Relaxed surfaces of La2Ce4O11 (C2/m)

Miller indices refer to the conventional cell with roughly a = 6.8 Å, b = 11.8 Å, c = 13.0 Å, beta = 80.0°. A slab's termination, or an adsorbate's site, needn't be the most stable one. Unless it was free, the lattice is the bulk crystal's, which may come from another functional.

A (101) slab with H added as an adsorbate (24 Ce, 1 H, 12 La and 66 O atoms, net moment 1 μB), relaxed in r2SCAN with the first 34 atoms held:
103
Lattice="11.7308 0 0 0 13.5942 0 0 0 23.9314" pbc="T T F"
O 3.961 12.204 6.585
O 7.763 12.203 6.585
O 1.805 2.292 6.798
O 5.862 2.313 6.778
O 9.918 2.293 6.799
O 11.727 6.03 6.751
O 2.175 9.181 6.774
O 9.549 9.181 6.776
O 5.862 8.876 6.878
O 4.239 5.975 7.058
O 7.482 5.975 7.06
Ce 5.862 11.321 7.289
La 3.858 1.137 7.487
La 7.865 1.138 7.487
Ce 3.879 8.009 7.544
Ce 7.844 8.01 7.546
Ce 11.727 1.414 7.596
Ce 5.861 4.356 7.608
La 1.957 4.617 7.614
La 9.766 4.618 7.615
Ce 11.726 7.936 7.56
Ce 2.225 11.255 7.606
Ce 9.499 11.255 7.607
O 1.733 13.331 8.028
O 9.992 13.332 8.028
O 11.727 10.275 8.165
O 3.924 3.48 8.358
O 7.8 3.48 8.359
O 1.973 7.004 8.359
O 9.749 7.003 8.359
O 5.862 13.182 8.443
O 11.727 3.48 8.461
O 4.15 10.325 8.527
O 7.573 10.325 8.528
O 5.862 4.897 9.832
O 1.978 11.17 9.842
O 9.74 11.183 9.849
O 3.955 1.084 9.874
O 7.773 1.081 9.861
O 11.727 1.186 9.877
O 4.019 7.903 9.879
O 7.708 7.915 9.876
O 11.727 7.881 9.909
O 1.74 4.799 10.102
O 9.993 4.805 10.104
Ce 11.728 10.218 10.462
Ce 2.044 6.901 10.622
Ce 9.68 6.916 10.621
Ce 5.856 0.135 10.659
La 7.849 3.479 10.737
La 1.971 13.563 10.686
La 9.75 13.569 10.68
Ce 11.724 3.299 10.758
La 3.89 3.465 10.75
Ce 3.812 10.104 10.801
Ce 7.91 10.124 10.81
Ce 5.865 6.808 10.976
O 4.135 12.2 11.349
O 7.56 12.25 11.375
O 5.891 2.268 11.566
O 1.904 2.358 11.571
O 9.812 2.356 11.577
O 3.88 5.828 11.632
O 7.853 5.856 11.617
O 1.84 9.103 11.572
O 5.868 9.135 11.552
O 9.886 9.121 11.578
O 0.011 12.154 11.625
O 1.702 6.693 12.927
O 10.021 6.712 12.928
O 5.761 0.039 13.044
O 0.003 3.815 13.023
O 3.88 9.999 13.1
O 7.846 10.044 13.096
O 1.989 13.593 13.113
O 9.774 13.559 13.096
O 5.869 6.715 13.312
O 7.581 3.677 13.416
O 4.141 3.592 13.458
Ce 5.952 2.098 13.789
Ce 3.639 5.761 13.835
Ce 8.092 5.802 13.826
La 3.869 12.306 13.814
La 7.796 12.407 13.817
Ce 11.725 12.671 13.82
La 1.908 2.348 13.922
La 9.745 2.315 13.937
Ce 1.973 8.989 13.881
Ce 9.749 9.036 13.886
Ce 5.881 9.079 13.88
Ce 11.722 5.722 14.149
O 1.619 11.058 14.356
O 10.113 11.075 14.386
O 7.653 1.18 14.638
O 11.728 8.142 14.578
O 11.719 1.139 14.662
O 3.663 7.807 14.673
O 8.038 7.865 14.665
O 5.854 11.022 14.685
O 1.901 4.805 14.85
O 9.82 4.828 14.85
O 3.982 1.078 15.059
H 4.039 1.096 16.018

A (101) slab with H added as an adsorbate (24 Ce, 1 H, 12 La and 66 O atoms, net moment 1 μB), relaxed in r2SCAN with the first 34 atoms held:
103
Lattice="11.7308 0 0 0 13.5942 0 0 0 23.9314" pbc="T T F"
O 3.961 12.204 6.585
O 7.763 12.203 6.585
O 1.805 2.292 6.798
O 5.862 2.313 6.778
O 9.918 2.293 6.799
O 11.727 6.03 6.751
O 2.175 9.181 6.774
O 9.549 9.181 6.776
O 5.862 8.876 6.878
O 4.239 5.975 7.058
O 7.482 5.975 7.06
Ce 5.862 11.321 7.289
La 3.858 1.137 7.487
La 7.865 1.138 7.487
Ce 3.879 8.009 7.544
Ce 7.844 8.01 7.546
Ce 11.727 1.414 7.596
Ce 5.861 4.356 7.608
La 1.957 4.617 7.614
La 9.766 4.618 7.615
Ce 11.726 7.936 7.56
Ce 2.225 11.255 7.606
Ce 9.499 11.255 7.607
O 1.733 13.331 8.028
O 9.992 13.332 8.028
O 11.727 10.275 8.165
O 3.924 3.48 8.358
O 7.8 3.48 8.359
O 1.973 7.004 8.359
O 9.749 7.003 8.359
O 5.862 13.182 8.443
O 11.727 3.48 8.461
O 4.15 10.325 8.527
O 7.573 10.325 8.528
O 5.861 4.899 9.826
O 1.974 11.173 9.841
O 9.749 11.173 9.841
O 3.943 1.078 9.863
O 7.78 1.078 9.864
O 11.727 1.186 9.89
O 4.015 7.919 9.877
O 7.709 7.92 9.878
O 11.727 7.878 9.905
O 1.73 4.8 10.108
O 9.993 4.8 10.108
Ce 11.727 10.197 10.45
Ce 2.049 6.904 10.62
Ce 9.675 6.904 10.62
Ce 5.862 0.14 10.658
La 3.897 3.472 10.742
La 7.826 3.472 10.743
La 1.965 13.569 10.689
La 9.758 13.569 10.689
Ce 11.727 3.297 10.772
Ce 3.804 10.128 10.811
Ce 7.919 10.128 10.811
Ce 5.862 6.827 10.965
O 4.09 12.245 11.371
O 7.633 12.245 11.371
O 5.862 9.177 11.54
O 5.862 2.246 11.562
O 1.931 2.355 11.583
O 9.793 2.355 11.583
O 3.878 5.856 11.613
O 7.845 5.856 11.614
O 1.837 9.107 11.574
O 9.886 9.107 11.574
O 11.727 12.095 11.629
O 1.705 6.701 12.929
O 10.018 6.701 12.929
O 11.727 3.798 13.023
O 5.862 13.557 12.988
O 3.871 10.027 13.102
O 7.853 10.027 13.102
O 1.826 0.009 13.152
O 9.897 0.009 13.152
O 5.862 6.745 13.299
O 4.122 3.679 13.413
O 7.601 3.679 13.412
Ce 5.862 2.022 13.828
Ce 3.652 5.789 13.822
Ce 8.071 5.789 13.822
La 3.899 12.415 13.822
La 7.825 12.415 13.822
Ce 11.727 12.538 13.814
La 2.069 2.376 13.929
La 9.654 2.376 13.929
Ce 1.978 8.982 13.875
Ce 9.745 8.982 13.876
Ce 5.862 9.118 13.871
Ce 11.727 5.697 14.146
O 1.591 11.058 14.375
O 10.133 11.058 14.375
O 4.041 1.15 14.634
O 7.682 1.15 14.634
O 11.727 8.128 14.577
O 3.67 7.842 14.676
O 8.053 7.842 14.676
O 5.861 11.061 14.674
O 1.907 4.804 14.847
O 9.816 4.804 14.847
O 11.727 1.232 15.08
H 11.728 1.231 16.042

A (101) slab (24 Ce, 12 La and 66 O atoms), relaxed in r2SCAN with the first 34 atoms held:
102
Lattice="11.7308 0 0 0 13.5942 0 0 0 23.9314" pbc="T T F"
O 3.961 12.204 6.585
O 7.763 12.203 6.585
O 1.805 2.292 6.798
O 5.862 2.313 6.778
O 9.918 2.293 6.799
O 11.727 6.03 6.751
O 2.175 9.181 6.774
O 9.549 9.181 6.776
O 5.862 8.876 6.878
O 4.239 5.975 7.058
O 7.482 5.975 7.06
Ce 5.862 11.321 7.289
La 3.858 1.137 7.487
La 7.865 1.138 7.487
Ce 3.879 8.009 7.544
Ce 7.844 8.01 7.546
Ce 11.727 1.414 7.596
Ce 5.861 4.356 7.608
La 1.957 4.617 7.614
La 9.766 4.618 7.615
Ce 11.726 7.936 7.56
Ce 2.225 11.255 7.606
Ce 9.499 11.255 7.607
O 1.733 13.331 8.028
O 9.992 13.332 8.028
O 11.727 10.275 8.165
O 3.924 3.48 8.358
O 7.8 3.48 8.359
O 1.973 7.004 8.359
O 9.749 7.003 8.359
O 5.862 13.182 8.443
O 11.727 3.48 8.461
O 4.15 10.325 8.527
O 7.573 10.325 8.528
O 5.862 4.921 9.835
O 1.971 11.16 9.836
O 9.752 11.16 9.835
O 3.946 1.081 9.86
O 7.778 1.082 9.86
O 11.727 1.181 9.874
O 4.02 7.915 9.874
O 7.705 7.915 9.875
O 11.726 7.887 9.905
O 1.736 4.815 10.106
O 9.988 4.815 10.108
Ce 11.727 10.213 10.46
Ce 2.049 6.903 10.625
Ce 9.675 6.903 10.626
Ce 5.862 0.139 10.658
La 1.97 13.563 10.674
La 9.754 13.564 10.674
Ce 11.728 3.289 10.778
La 3.89 3.46 10.762
La 7.835 3.46 10.761
Ce 3.809 10.12 10.807
Ce 7.914 10.121 10.807
Ce 5.862 6.81 10.973
O 4.122 12.207 11.328
O 7.602 12.209 11.329
O 5.863 9.134 11.529
O 5.862 2.248 11.56
O 1.914 2.347 11.573
O 9.809 2.347 11.574
O 3.886 5.863 11.598
O 7.837 5.863 11.599
O 1.838 9.107 11.559
O 9.886 9.109 11.56
O 11.727 12.105 11.598
O 1.706 6.697 12.905
O 10.017 6.699 12.907
O 11.726 3.838 12.993
O 5.861 13.542 12.975
O 3.886 10.016 13.073
O 7.838 10.017 13.073
O 1.937 13.543 13.078
O 9.786 13.543 13.078
O 5.861 6.744 13.27
O 4.123 3.691 13.405
O 7.598 3.691 13.409
Ce 5.862 2.016 13.839
Ce 3.633 5.767 13.827
Ce 8.09 5.768 13.827
La 3.901 12.404 13.821
La 7.822 12.404 13.821
Ce 11.726 12.664 13.825
La 2 2.29 13.946
La 9.724 2.291 13.947
Ce 1.978 9.012 13.888
Ce 9.744 9.013 13.889
Ce 5.863 9.085 13.872
Ce 11.727 5.702 14.143
O 1.615 11.046 14.371
O 10.106 11.048 14.374
O 4.052 1.138 14.636
O 7.67 1.138 14.637
O 11.727 8.147 14.556
O 11.727 1.112 14.655
O 3.681 7.842 14.659
O 8.038 7.844 14.658
O 5.862 10.99 14.685
O 1.898 4.821 14.849
O 9.826 4.821 14.85
